Relaxed crystal structures

CaMg2Cl6 (R-3), relaxed in r2SCAN+rVV10:
{"group": "R-3", "cell": {"a": 6.523, "c": 17.48}, "sites": [["Ca", "3a", 0, 0, 0], ["Mg", "6c", 0, 0, 0.3338], ["Cl", "18f", 0.3577, 0.0011, 0.0793]]}

MgCl2 (P42/nmc), relaxed in r2SCAN+rVV10:
{"group": "P4_2/nmc", "origin": 1, "cell": {"a": 3.908, "c": 10.058}, "sites": [["Mg", "2a", 0, 0, 0], ["Cl", "4d", 0, 0.5, 0.1299]]}
